Relaxed structures from a DFT study of these cases:
- an N dangling bond (backed by two Si) with added H near the interface of SiO2 on Si3N4 (model 2)
- an N dangling bond (backed by two Si) near the interface of SiO2 on Si3N4 (model 2)

They can include metastable forms and reference structures, such as a clean host or a free molecule. Learned potentials proposed many of the starting structures, and made any amorphous part.

A periodic cell (H16N81O72Si94, charge +2, net moment 1 μB), relaxed in r2SCAN:
263
Lattice="11.3 0 0 0 11.3 0 -0.2279 0.9257 25.4412" pbc="T T T"
Si 1.525 0.638 0.117
O 9.867 2.135 0.099
O 10.46 9.248 0.111
O 3.025 3.485 0.166
H 6.478 5.065 0.15
H 2.383 8.894 0.685
N 7.241 5.216 0.797
O 10.678 6.551 0.817
H 7.562 9.054 0.818
O 2.921 0.954 0.944
Si 8.708 1.275 0.87
N 2.063 5.827 0.885
N 0.345 0.142 1.238
N 6.995 8.335 1.24
N 7.342 2.355 1.341
Si 0.211 9.687 1.268
Si 3.067 2.488 1.46
N 9.59 4.239 1.544
N 1.792 9.044 1.494
Si 7.356 6.681 1.66
Si 7.891 3.943 1.795
H 5.667 0.431 1.89
N 1.552 2.986 2.233
Si 1.734 4.802 2.211
Si 10.204 5.751 2.162
Si 6.004 1.784 2.372
N 9.214 0.84 2.497
N 4.476 2.723 2.476
N 5.894 6.706 2.542
Si 5.87 8.406 2.534
Si 10.805 0.181 2.749
N 8.749 6.521 2.752
N 10.802 9.761 2.825
N 4.288 8.924 2.94
N 0.385 5.576 3.045
H 5.328 6.03 3.018
Si 2.623 9.255 2.985
H 2.928 0.329 3.173
H 10.105 9.136 3.199
N 7.491 4.262 3.485
N 2.764 4.867 3.588
N 2.816 10.844 3.802
Si 1.109 2.434 3.884
Si 3.793 3.504 3.934
Si 8.449 1.209 3.992
N 6.788 1.733 3.958
N 0.268 0.927 4.115
N 6.449 8.944 4.109
Si 8.175 5.676 4.167
N 1.937 8.287 4.218
H 0.957 8.542 4.332
Si 1.233 5.076 4.495
N 2.664 2.385 4.602
Si 4.792 8.788 4.625
Si 6.703 3.322 4.707
N 0.348 3.634 4.89
N 9.169 2.449 5.069
N 5.053 3.751 5.071
N 9.565 5.454 5.209
N 7.013 6.425 5.201
N 4.241 7.199 5.188
N 8.835 11.261 5.192
Si 7.31 8.13 5.336
Si 2.581 7.414 5.526
N 8.992 8.232 5.524
Si 3.343 11.131 5.481
Si 10.096 3.845 5.629
Si 0.405 0.254 5.786
N 1.757 5.906 5.825
N 4.237 9.771 5.878
N 11.193 9.894 5.934
Si 9.452 9.834 5.962
Si 5.539 6.691 6.135
N 4.266 1.104 6.224
N 1.962 0.48 6.344
Si 9.195 1.248 6.311
Si 2.826 2.023 6.255
N 7.371 3.763 6.268
Si 9.567 6.785 6.388
N 6.238 8.216 6.707
Si 4.84 3.851 6.825
N 10.762 1.162 6.918
N 2.066 8.025 7.083
N 3.178 3.471 7.166
N 11.011 7.213 7.17
Si 0.521 8.808 7.159
Si 5.322 9.565 7.249
N 5.48 5.437 7.289
Si 1.26 6.452 7.347
N 10.178 3.808 7.429
Si 7.219 5.169 7.388
N 8.792 10.021 7.533
N 6.135 11.051 7.495
Si 5.03 1.054 7.74
N 8.2 1.421 7.669
N 8.583 6.171 7.658
N 5.632 2.647 7.823
Si 7.306 2.829 7.774
Si 10.84 2.363 8.149
H 9.115 9.352 8.223
Si 7.689 11.139 8.155
N 1.136 2.63 8.637
Si 2.363 3.791 8.631
Si 9.292 4.839 8.59
N 0.118 9.527 8.623
H 11.174 10.508 8.594
N 1.817 5.473 8.68
N 7.719 4.134 8.761
N 4.635 9.35 8.761
H 4.158 8.459 8.967
N 4.278 0.798 9.302
H 7.69 10.965 9.574
N 10.365 1.9 9.833
N 10.105 5.249 10.03
Si 4.507 10.515 9.986
N 3.224 3.428 10.148
Si 2.203 6.4 10.074
N 3.702 7.256 10.082
Si 0.023 8.827 10.173
Si 0.727 2.15 10.255
H 4.583 6.82 10.323
N 1.365 7.835 10.412
Si 3.583 1.772 10.546
N 9.759 8.117 10.601
H 7.075 8.428 10.587
N 1.957 1.142 10.809
N 3.081 10.065 10.937
Si 9.639 6.514 11.079
Si 2.895 8.4 11.13
N 7.841 1.573 11.241
N 0.232 10.174 11.174
N 5.76 10.714 11.176
N 0.717 3.518 11.256
Si 9.498 1.992 11.383
H 7.236 2.369 11.424
Si 8.271 8.67 11.391
N 8.61 10.344 11.447
Si 2.299 3.971 11.54
Si 10.709 4.505 11.532
N 2.242 5.624 11.604
O 8.062 6.319 11.612
Si 1.723 10.956 11.573
Si 7.29 11.354 11.768
Si 10.15 10.641 12.031
N 4.423 1.619 12.123
N 9.517 3.507 12.191
N 10.45 0.991 12.425
O 4.627 5.371 12.424
N 10.726 6.037 12.363
Si 5.107 11.374 12.621
N 3.233 7.875 12.715
O 7.038 3.942 12.944
Si 3.257 6.194 12.872
O 2.674 3.382 12.981
N 8.171 8.263 13.107
Si 7.803 6.59 13.266
N 1.559 11.218 13.311
Si 5.731 4.763 13.441
H 3.571 8.521 13.412
N 6.642 11.403 13.405
Si 3.929 2.545 13.527
O 4.061 10.517 13.483
Si 8.569 3.894 13.554
N 10.294 10.168 13.679
Si -0.044 11.596 13.84
O 6.368 6.196 13.941
N 8.875 5.505 14.115
Si 10.412 6.285 14.092
O 4.948 3.59 14.258
Si 9.171 9.058 14.295
Si 2.901 11.277 14.341
O 2.879 5.761 14.378
O 3.464 1.479 14.635
O 8.758 2.796 14.732
O 10.095 7.768 14.733
O 0.317 5.69 14.969
Si 6.92 11.007 15.07
O 0.082 0.923 15.289
O 8.171 9.936 15.262
Si 1.814 5.547 15.583
O 5.6 10.313 15.713
O 2.877 10.529 15.759
O 7.13 1.102 15.897
Si 8.275 2.212 16.186
O 1.878 4.042 16.168
Si 4.25 10.13 16.577
O 2.176 6.646 16.707
Si 10.968 0.877 16.868
O 9.421 1.332 16.933
O 4.045 8.578 16.933
O 7.82 3.513 17.06
O 3.035 2.008 17.33
Si 1.791 3.023 17.422
O 9.004 5.958 17.4
O 0.466 2.108 17.515
O 10.668 8.083 17.529
O 0.053 10.707 17.474
Si 2.955 7.661 17.704
O 4.334 11.059 17.89
Si 7.89 4.882 17.953
O 6.398 5.55 18.062
Si 0.243 9.266 18.247
Si 10.101 6.763 18.303
O 1.795 8.679 18.327
Si 3.759 1.138 18.475
O 0.087 5.858 18.736
O 3.936 6.767 18.68
O 1.812 3.867 18.792
O 4.954 2.06 19.053
Si 5.26 5.94 19.181
O 8.47 4.553 19.426
O 2.704 0.824 19.682
Si 0.835 4.775 19.696
O 9.392 7.289 19.673
O 10.852 9.466 19.726
O 4.7 4.568 19.845
O 8.776 2.104 20.111
Si 4.951 3.062 20.326
O 10.925 3.862 20.325
Si 9.321 3.633 20.437
O 6.035 6.739 20.376
Si 9.863 8.511 20.621
O 1.875 5.448 20.744
O 6.431 11.738 20.776
Si 7.477 1.666 20.984
O 6.429 2.932 21.006
O 8.522 9.183 21.249
Si 2.933 1.15 21.256
O 3.737 2.585 21.326
O 10.764 7.949 21.85
O 3.959 11.333 21.86
O 8.901 4.003 21.956
Si 2.665 6.046 22.041
Si 5.91 6.504 21.98
O 1.517 1.12 22.055
Si 5.548 11.299 22.105
O 4.284 6.271 22.191
O 2.1 7.552 22.166
O 8.158 1.299 22.424
O 6.082 9.828 22.385
Si 7.51 9.095 22.527
O 1.098 9.926 22.536
O 6.595 5.181 22.59
O 6.89 7.599 22.732
Si 0.805 8.354 22.65
Si 7.884 4.408 23.144
Si 0.784 11.396 23.096
O 2.167 5.046 23.225
O 5.86 0.907 23.444
O 10.474 11.543 23.373
Si 7.314 1.552 23.782
O 8.36 9.81 23.752
O 7.226 3.149 23.945
O 8.802 5.185 24.241
O 0.583 7.997 24.204
Si 9.339 10.949 24.418
O 1.05 2.825 24.547
Si 1.531 4.379 24.53
O 1.498 11.594 24.56
N 0.11 5.268 24.969
N 8.231 12.192 25.117
Si 9.843 4.665 25.386
Si 0.403 6.938 25.371

A periodic cell (H16N81O72Si94, charge +1), relaxed in HSE06:
263
Lattice="11.3 0 0 0 11.3 0 -0.2279 0.9257 25.4412" pbc="T T T"
O 9.785 2.129 0.097
O 10.525 9.328 0.053
Si 1.526 0.777 0.176
O 3.438 3.37 0.32
N 1.348 4.816 0.341
H 6.219 4.974 0.408
H 2.467 9.191 0.659
N 7.147 5.127 0.784
O 2.988 0.86 0.921
Si 8.664 1.252 0.925
O 10.578 6.675 0.855
H 7.598 8.942 0.888
N 0.336 0.21 1.249
N 6.939 8.252 1.205
Si 0.259 9.757 1.245
N 7.301 2.297 1.393
N 9.503 4.234 1.55
N 1.847 9.133 1.457
Si 3.193 2.321 1.57
Si 7.231 6.591 1.664
Si 7.794 3.917 1.829
H 5.714 0.33 1.996
Si 1.514 4.476 2.123
N 1.554 2.737 2.23
Si 10.099 5.744 2.159
N 9.207 0.831 2.524
Si 6.024 1.684 2.487
N 5.786 6.666 2.523
Si 5.856 8.356 2.539
N 4.514 2.59 2.614
Si 10.793 0.187 2.772
N 8.665 6.489 2.751
N 10.816 9.771 2.777
N 0.342 5.485 2.896
N 4.325 8.962 2.948
Si 2.678 9.31 2.988
H 5.27 6.052 3.12
H 10.155 9.121 3.168
N 2.691 4.779 3.362
N 7.449 4.23 3.509
H 2.029 0.165 3.641
N 2.796 10.844 3.837
Si 1.094 2.38 3.944
Si 8.469 1.208 4.044
N 6.806 1.704 4.038
Si 3.777 3.482 3.952
N 0.274 0.879 4.148
N 1.945 8.209 4.105
N 6.481 8.912 4.096
Si 8.133 5.644 4.181
H 0.988 8.514 4.269
Si 1.216 5.067 4.382
Si 4.826 8.793 4.614
N 2.627 2.442 4.669
Si 6.685 3.314 4.753
N 0.307 3.645 4.812
N 9.2 2.416 5.072
N 5.028 3.773 5.08
N 9.563 5.442 5.167
N 7.01 6.407 5.227
N 4.261 7.194 5.162
N 8.863 11.243 5.207
Si 7.316 8.11 5.333
Si 2.596 7.395 5.443
N 8.998 8.219 5.526
Si 3.349 11.12 5.465
Si 10.069 3.825 5.606
N 1.79 5.863 5.715
Si 0.41 0.221 5.828
N 4.267 9.773 5.863
N 11.2 9.861 5.932
Si 9.457 9.817 5.977
N 4.272 1.093 6.223
Si 5.53 6.695 6.151
N 1.974 0.474 6.348
Si 9.22 1.244 6.319
Si 2.84 2.007 6.296
N 7.357 3.788 6.275
Si 9.566 6.755 6.361
N 6.243 8.216 6.7
Si 4.86 3.852 6.846
N 10.775 1.134 6.948
N 2.072 7.975 7.005
N 11.039 7.146 7.103
Si 0.526 8.743 7.125
N 3.201 3.456 7.189
Si 5.337 9.574 7.235
N 5.467 5.453 7.31
Si 1.291 6.396 7.263
N 10.182 3.795 7.408
Si 7.213 5.167 7.369
N 8.797 10.019 7.542
N 6.149 11.056 7.497
N 8.592 6.159 7.638
Si 5.04 1.055 7.735
N 8.213 1.431 7.663
N 5.641 2.639 7.829
Si 7.31 2.841 7.75
Si 10.842 2.363 8.149
Si 7.701 11.154 8.149
H 9.119 9.361 8.24
H 11.174 10.436 8.544
N 1.141 2.627 8.63
Si 2.372 3.78 8.631
Si 9.29 4.829 8.57
N 1.836 5.464 8.639
N 0.118 9.457 8.59
N 4.642 9.354 8.741
N 7.721 4.139 8.751
H 4.176 8.461 8.95
N 4.278 0.79 9.293
H 7.711 10.994 9.572
N 10.376 1.909 9.829
N 10.104 5.241 10.013
Si 2.218 6.394 10.041
N 3.705 7.261 10.036
Si 4.514 10.513 9.966
N 3.229 3.411 10.142
Si 0.737 2.15 10.249
Si 0.033 8.803 10.157
H 4.579 6.817 10.281
N 1.373 7.819 10.408
Si 3.582 1.757 10.53
N 9.764 8.107 10.594
H 7.08 8.417 10.588
N 1.961 1.135 10.801
N 3.093 10.057 10.926
Si 9.644 6.503 11.064
Si 2.906 8.386 11.098
N 0.24 10.169 11.135
N 7.865 1.566 11.238
N 0.73 3.518 11.246
N 5.772 10.709 11.159
Si 9.52 1.985 11.379
H 7.26 2.363 11.401
Si 8.282 8.659 11.381
N 8.618 10.332 11.434
Si 2.31 3.97 11.521
Si 10.72 4.504 11.509
Si 1.727 10.943 11.547
N 2.271 5.617 11.572
O 8.069 6.311 11.607
Si 7.303 11.348 11.743
Si 10.162 10.63 12.007
N 4.426 1.603 12.108
N 9.541 3.499 12.187
N 10.734 6.035 12.338
N 10.473 0.977 12.404
O 4.658 5.358 12.41
Si 5.119 11.364 12.598
N 3.267 7.862 12.679
Si 3.283 6.183 12.827
O 7.064 3.935 12.944
O 2.694 3.387 12.964
N 8.187 8.249 13.095
Si 7.823 6.578 13.256
N 1.573 11.198 13.29
Si 5.754 4.753 13.427
H 3.627 8.511 13.359
N 6.652 11.399 13.385
Si 3.94 2.538 13.499
Si 8.597 3.901 13.539
O 4.084 10.508 13.476
N 10.317 10.146 13.648
Si -0.034 11.571 13.809
O 6.388 6.182 13.936
N 8.89 5.502 14.116
Si 10.422 6.288 14.052
O 4.968 3.574 14.233
O 2.903 5.768 14.348
Si 9.195 9.052 14.262
Si 2.915 11.275 14.307
O 3.466 1.478 14.613
O 8.791 2.813 14.73
O 10.104 7.759 14.722
O 0.337 5.71 14.938
Si 6.954 11.008 15.036
O 8.192 9.93 15.235
O 0.085 0.897 15.265
Si 1.832 5.592 15.543
O 5.636 10.332 15.71
O 2.906 10.543 15.74
O 7.183 1.097 15.878
Si 8.309 2.221 16.166
O 1.886 4.12 16.209
Si 4.279 10.17 16.552
O 2.191 6.714 16.654
Si 10.996 0.89 16.839
O 9.459 1.365 16.939
O 4.078 8.629 16.961
O 7.851 3.521 17.054
O 3.076 2.106 17.351
Si 1.801 3.079 17.434
O 0.513 2.114 17.479
O 9.033 5.974 17.453
O 0.072 10.727 17.477
O 10.679 8.098 17.567
Si 2.972 7.696 17.672
Si 7.909 4.881 17.946
O 4.357 11.121 17.853
O 6.415 5.549 18.043
Si 0.264 9.292 18.244
O 1.811 8.698 18.324
Si 10.114 6.791 18.354
Si 3.792 1.188 18.455
O 3.94 6.768 18.639
O 1.776 3.89 18.832
O 0.097 5.908 18.836
O 4.991 2.091 19.054
Si 5.271 5.959 19.143
O 8.462 4.543 19.428
O 2.742 0.852 19.663
O 9.407 7.339 19.718
O 10.885 9.506 19.732
O 4.718 4.599 19.84
Si 0.822 4.787 19.763
O 8.766 2.1 20.143
Si 4.965 3.093 20.319
O 6.044 6.778 20.324
O 10.903 3.874 20.367
Si 9.299 3.634 20.452
Si 9.867 8.591 20.625
O 6.403 11.765 20.804
O 1.85 5.418 20.867
Si 7.459 1.682 21.01
O 6.428 2.956 21.02
Si 2.937 1.192 21.232
O 8.522 9.275 21.224
O 3.746 2.619 21.31
Si 5.928 6.568 21.928
O 10.752 8.082 21.9
O 3.936 11.372 21.876
O 1.497 1.2 21.991
O 8.852 4.012 21.956
Si 2.692 6.123 22.072
O 4.296 6.404 22.142
Si 5.524 11.33 22.134
O 2.073 7.613 22.164
O 6.078 9.865 22.413
O 8.119 1.318 22.454
O 6.553 5.223 22.547
Si 7.522 9.154 22.512
Si 0.824 8.478 22.637
O 1.144 10.036 22.569
O 6.933 7.642 22.658
Si 7.811 4.42 23.119
Si 0.757 11.521 23.069
O 10.443 11.603 23.311
O 2.344 5.206 23.377
O 5.824 0.933 23.471
O 8.391 9.838 23.732
Si 7.277 1.577 23.814
O 7.158 3.176 23.937
O 8.742 5.202 24.2
O 0.624 8.127 24.223
Si 9.342 11.004 24.4
O 1.437 11.818 24.51
O 1.159 3.112 24.758
Si 1.954 4.534 24.755
N -0.175 5.417 24.868
N 8.21 12.203 25.121
Si 0.065 7.061 25.208
Si 9.65 4.651 25.42

A periodic cell (H16N81O72Si94, net moment 1 μB), relaxed in HSE06:
263
Lattice="11.3 0 0 0 11.3 0 -0.2279 0.9257 25.4412" pbc="T T T"
Si 1.531 0.657 0.136
O 9.854 2.142 0.086
O 10.492 9.274 0.115
O 3.033 3.488 0.175
H 6.316 5.028 0.375
H 2.409 8.92 0.71
N 7.239 5.179 0.762
O 10.676 6.546 0.829
O 2.933 0.972 0.934
Si 8.71 1.294 0.895
N 2.069 5.82 0.888
H 7.636 9 0.962
N 0.348 0.164 1.245
N 6.983 8.288 1.242
N 7.343 2.353 1.348
Si 0.238 9.711 1.29
Si 3.077 2.496 1.479
N 1.818 9.087 1.512
N 9.595 4.229 1.55
Si 7.314 6.624 1.666
Si 7.889 3.956 1.795
H 5.657 0.447 1.896
N 1.557 2.987 2.235
Si 1.729 4.796 2.224
Si 10.191 5.74 2.176
Si 6.008 1.79 2.391
N 9.222 0.852 2.498
N 4.483 2.738 2.48
N 5.878 6.658 2.549
Si 5.869 8.341 2.553
Si 10.809 0.201 2.767
N 8.738 6.503 2.751
N 10.802 9.785 2.822
N 4.314 8.9 2.937
N 0.385 5.572 3.04
H 5.304 6.001 3.037
Si 2.673 9.293 3.009
H 10.14 9.143 3.223
H 2.715 0.363 3.261
N 7.494 4.255 3.489
N 2.757 4.865 3.592
N 2.808 10.84 3.829
Si 1.103 2.446 3.901
Si 3.792 3.509 3.942
Si 8.46 1.234 3.998
N 6.792 1.739 3.962
N 0.268 0.944 4.118
N 6.461 8.926 4.118
Si 8.162 5.673 4.17
N 1.956 8.287 4.209
H 1.002 8.607 4.362
Si 1.224 5.079 4.498
N 2.662 2.393 4.602
Si 4.8 8.795 4.614
Si 6.715 3.331 4.72
N 0.341 3.643 4.897
N 9.179 2.444 5.052
N 5.055 3.749 5.067
N 9.567 5.46 5.196
N 7.023 6.416 5.242
N 4.246 7.21 5.202
N 8.844 11.267 5.181
Si 7.308 8.126 5.347
Si 2.589 7.423 5.517
N 8.992 8.239 5.53
Si 3.333 11.132 5.461
Si 10.07 3.838 5.616
Si 0.413 0.267 5.778
N 1.762 5.913 5.818
N 4.243 9.778 5.872
N 11.193 9.902 5.928
Si 9.45 9.846 5.955
N 4.269 1.1 6.216
Si 5.531 6.704 6.154
N 1.965 0.498 6.349
Si 9.205 1.264 6.291
Si 2.838 2.022 6.252
N 7.355 3.797 6.268
Si 9.56 6.781 6.377
N 6.243 8.223 6.72
Si 4.865 3.853 6.822
N 10.763 1.159 6.921
N 2.056 8.029 7.075
Si 0.509 8.802 7.142
N 3.19 3.471 7.162
N 11.009 7.208 7.154
Si 5.321 9.577 7.235
Si 7.21 5.179 7.348
N 5.462 5.453 7.302
Si 1.259 6.458 7.333
N 10.165 3.806 7.421
N 8.79 10.042 7.524
N 6.133 11.059 7.508
N 8.201 1.443 7.644
Si 5.028 1.064 7.728
Si 7.298 2.853 7.738
N 8.583 6.173 7.651
N 5.63 2.645 7.828
Si 10.832 2.369 8.135
Si 7.694 11.169 8.135
H 9.114 9.378 8.214
N 1.128 2.645 8.628
Si 2.363 3.795 8.611
Si 9.271 4.835 8.572
N 0.099 9.512 8.61
H 11.16 10.492 8.579
N 7.704 4.147 8.747
N 1.816 5.477 8.671
N 4.623 9.36 8.745
H 4.148 8.473 8.948
N 4.264 0.799 9.291
H 7.718 11.014 9.561
N 10.369 1.908 9.828
N 10.088 5.243 10.019
Si 4.5 10.522 9.961
N 3.216 3.422 10.136
Si 2.206 6.403 10.063
N 3.693 7.27 10.059
Si 0.728 2.164 10.239
Si 0.021 8.821 10.159
H 4.571 6.832 10.297
N 1.359 7.833 10.415
Si 3.569 1.767 10.522
N 9.756 8.114 10.602
H 7.067 8.417 10.594
N 1.948 1.147 10.8
N 3.081 10.07 10.934
Si 9.637 6.508 11.067
Si 2.892 8.4 11.109
N 7.856 1.567 11.241
N 0.229 10.175 11.152
N 5.759 10.715 11.156
N 0.717 3.521 11.251
Si 9.512 1.985 11.375
H 7.25 2.366 11.384
Si 8.271 8.659 11.385
N 8.604 10.332 11.441
Si 2.297 3.976 11.516
Si 10.706 4.505 11.509
N 2.255 5.623 11.59
O 8.06 6.317 11.61
Si 1.714 10.957 11.55
Si 7.29 11.35 11.74
Si 10.146 10.631 12.016
N 4.415 1.609 12.105
N 9.528 3.498 12.189
N 10.723 6.035 12.343
N 10.45 0.978 12.415
O 4.647 5.374 12.416
Si 5.105 11.369 12.594
N 3.245 7.872 12.693
Si 3.269 6.191 12.838
O 7.05 3.942 12.94
O 2.687 3.392 12.96
N 8.174 8.25 13.101
Si 7.814 6.578 13.26
N 1.561 11.211 13.294
Si 5.742 4.761 13.427
H 3.599 8.519 13.378
N 6.637 11.397 13.385
Si 3.93 2.543 13.495
Si 8.583 3.899 13.538
O 4.072 10.515 13.476
N 10.306 10.144 13.656
Si -0.048 11.572 13.812
O 6.381 6.185 13.942
N 8.88 5.498 14.117
Si 10.412 6.283 14.056
O 4.957 3.58 14.231
Si 9.184 9.05 14.267
Si 2.904 11.282 14.309
O 2.894 5.769 14.357
O 3.459 1.485 14.612
O 8.765 2.811 14.732
O 10.093 7.755 14.722
O 0.326 5.701 14.943
Si 6.933 11.002 15.036
O 8.175 9.928 15.237
O 0.065 0.893 15.269
Si 1.822 5.566 15.547
O 5.618 10.32 15.711
O 2.891 10.544 15.737
O 7.155 1.092 15.877
Si 8.282 2.216 16.169
O 1.881 4.074 16.172
Si 4.258 10.15 16.552
O 2.183 6.667 16.675
Si 10.969 0.875 16.842
O 9.431 1.352 16.934
O 4.047 8.604 16.935
O 7.821 3.512 17.056
O 3.045 2.048 17.347
Si 1.787 3.045 17.411
O 8.999 5.967 17.415
O 0.484 2.102 17.474
O 10.66 8.088 17.538
O 0.048 10.712 17.475
Si 2.957 7.673 17.679
Si 7.891 4.878 17.947
O 4.334 11.081 17.865
O 6.399 5.548 18.064
Si 0.239 9.272 18.241
Si 10.09 6.775 18.316
O 1.79 8.68 18.311
Si 3.765 1.15 18.469
O 3.939 6.769 18.649
O 1.774 3.876 18.787
O 0.073 5.877 18.766
O 4.965 2.059 19.051
Si 5.251 5.94 19.172
O 8.474 4.551 19.416
O 2.724 0.815 19.682
Si 0.821 4.784 19.711
O 9.385 7.313 19.679
O 10.855 9.476 19.721
O 4.69 4.563 19.821
O 8.769 2.113 20.118
Si 4.95 3.063 20.318
O 10.914 3.87 20.335
Si 9.31 3.641 20.443
O 6.008 6.736 20.373
Si 9.869 8.529 20.627
O 1.87 5.441 20.758
O 6.435 11.757 20.791
Si 7.475 1.687 21
O 6.422 2.946 20.998
Si 2.944 1.143 21.256
O 3.736 2.583 21.312
O 8.532 9.197 21.258
O 10.778 7.967 21.843
O 8.879 4.014 21.947
O 3.978 11.344 21.868
O 1.527 1.099 22.046
Si 5.905 6.513 21.984
Si 2.658 6.041 22.062
Si 5.565 11.322 22.127
O 4.279 6.27 22.192
O 2.095 7.548 22.171
O 8.158 1.322 22.431
O 6.104 9.857 22.405
Si 7.525 9.112 22.544
O 6.609 5.203 22.585
O 1.109 9.923 22.57
O 6.882 7.623 22.703
Si 0.808 8.353 22.672
Si 0.792 11.4 23.116
Si 7.892 4.431 23.162
O 2.166 5.044 23.239
O 10.482 11.547 23.371
O 5.871 0.938 23.451
Si 7.33 1.574 23.802
O 8.387 9.822 23.752
O 7.224 3.169 23.94
O 8.85 5.192 24.215
O 0.573 7.971 24.208
Si 9.354 10.965 24.439
O 1.056 2.833 24.548
Si 1.536 4.383 24.56
O 1.508 11.619 24.563
N 0.116 5.266 24.989
N 8.245 12.208 25.117
Si 9.843 4.671 25.408
Si 0.397 6.931 25.397
